Relaxed surfaces of SrErS2 (R-3m)

Miller indices refer to the conventional cell with roughly a = 4.0 Å, c = 20.2 Å. A slab's termination, or an adsorbate's site, needn't be the most stable one. Unless it was free, the lattice is the bulk crystal's, which may come from another functional.

A (10-14) slab (5 Er, 10 S and 5 Sr atoms), relaxed in r2SCAN:
20
Lattice="3.9949 0 0 0 8.1471 0 0 0 26.9943" pbc="T T F"
S 0 4.487 7.65
S 0 0.069 7.785
Sr 1.997 2.247 7.8
Er 1.997 6.361 8.028
Er 0 0.17 10.618
S 1.997 6.403 10.617
S 1.997 2.063 10.714
Sr 0 4.218 10.659
S 0 0.221 13.39
Er 1.997 2.115 13.497
Sr 1.997 6.188 13.497
S 0 4.008 13.605
Sr 0 0.012 16.335
S 1.997 2.166 16.28
Er 0 4.06 16.377
S 1.997 5.974 16.378
Er 1.997 6.016 18.966
Sr 1.997 1.983 19.195
S 0 4.161 19.209
S 0 7.89 19.344

A (10-17) slab (14 Er, 28 S and 14 Sr atoms), relaxed in r2SCAN:
56
Lattice="3.9949 0 0 0 21.0011 0 0 0 30.8877" pbc="T T F"
Sr 0 20.805 7.59
S 1.997 18.783 8.345
S 0 8.377 8.488
Er 1.997 6.745 9.019
Er 0 17.09 9.06
S 0 4.833 9.243
S 1.997 15.211 9.201
Sr 1.997 2.685 9.754
Sr 0 13.128 9.88
S 0 0.583 10.499
S 1.997 11.124 10.582
Er 0 9.313 10.988
Er 1.997 19.759 10.975
S 1.997 7.429 11.548
S 0 17.894 11.519
Sr 0 5.299 12.182
Sr 1.997 15.798 12.163
S 1.997 3.227 12.748
S 0 13.742 12.773
Er 0 1.37 13.144
Er 1.997 11.916 13.24
S 1.997 20.534 13.617
S 0 10.046 13.653
Sr 1.997 7.985 14.416
Sr 0 18.478 14.351
S 1.997 16.415 15.027
S 0 5.918 15.071
Er 1.997 4.059 15.444
Er 0 14.559 15.444
S 0 2.199 15.816
S 1.997 12.703 15.861
Sr 1.997 0.132 16.471
Sr 0 10.64 16.537
S 0 19.072 17.235
S 1.997 8.584 17.271
Er 1.997 17.202 17.647
Er 0 6.747 17.744
S 1.997 4.89 18.14
S 0 15.376 18.115
Sr 0 2.818 18.706
Sr 1.997 13.32 18.724
S 1.997 0.688 19.34
S 0 11.224 19.369
Er 1.997 9.36 19.913
Er 0 19.805 19.899
S 1.997 17.995 20.306
S 0 7.534 20.389
Sr 0 15.99 21.007
Sr 1.997 5.432 21.134
S 0 3.285 21.645
S 1.997 13.908 21.687
Er 0 12.028 21.828
Er 1.997 1.372 21.869
S 0 20.741 22.399
S 1.997 10.335 22.543
Sr 0 8.314 23.298

A (0001) slab (4 Er, 8 S and 4 Sr atoms), relaxed in r2SCAN:
16
Lattice="3.9949 0 0 0 6.9193 0 0 0 28.8307" pbc="T T F"
Sr 0 0.099 7.706
S 1.997 5.794 9.533
S 0 2.285 9.592
Er 1.997 1.18 11.046
Er 0 4.598 10.994
S 1.997 3.473 12.565
S 0 6.903 12.567
Sr 0 2.308 14.406
Sr 1.997 5.765 14.424
S 1.997 1.169 16.264
S 0 4.599 16.266
Er 1.997 3.474 17.836
Er 0 6.893 17.785
S 1.997 5.788 19.239
S 0 2.278 19.298
Sr 1.997 1.054 21.125

A (1 0 -1 10) slab (7 Er, 14 S and 7 Sr atoms), relaxed in r2SCAN with the first 12 atoms held:
28
Lattice="3.9949 0 0 0 13.3449 0 0 0 28.3139" pbc="T T F"
S 0 10.894 11.909
S 1.997 4.055 12.196
Er 0 2.297 12.923
Sr 1.997 8.969 12.923
S 1.997 0.539 13.65
S 0 7.044 13.937
Er 1.997 5.286 14.664
Sr 0 11.959 14.664
S 0 3.528 15.391
S 1.997 10.034 15.677
Sr 1.997 1.604 16.405
Er 0 8.276 16.405
Sr 0 13.241 7.648
S 1.997 11.341 8.686
Sr 1.997 2.962 9.357
Er 0 9.737 9.615
S 1.997 7.951 10.108
S 0 1.035 10.442
Sr 0 6.014 11.122
Er 1.997 12.66 11.169
S 1.997 6.518 17.124
S 0 12.97 17.401
Sr 0 4.671 18.157
Er 1.997 11.074 18.326
S 0 9.459 18.791
S 1.997 2.688 19.185
Er 0 0.792 19.736
S 1.997 12.64 20.514
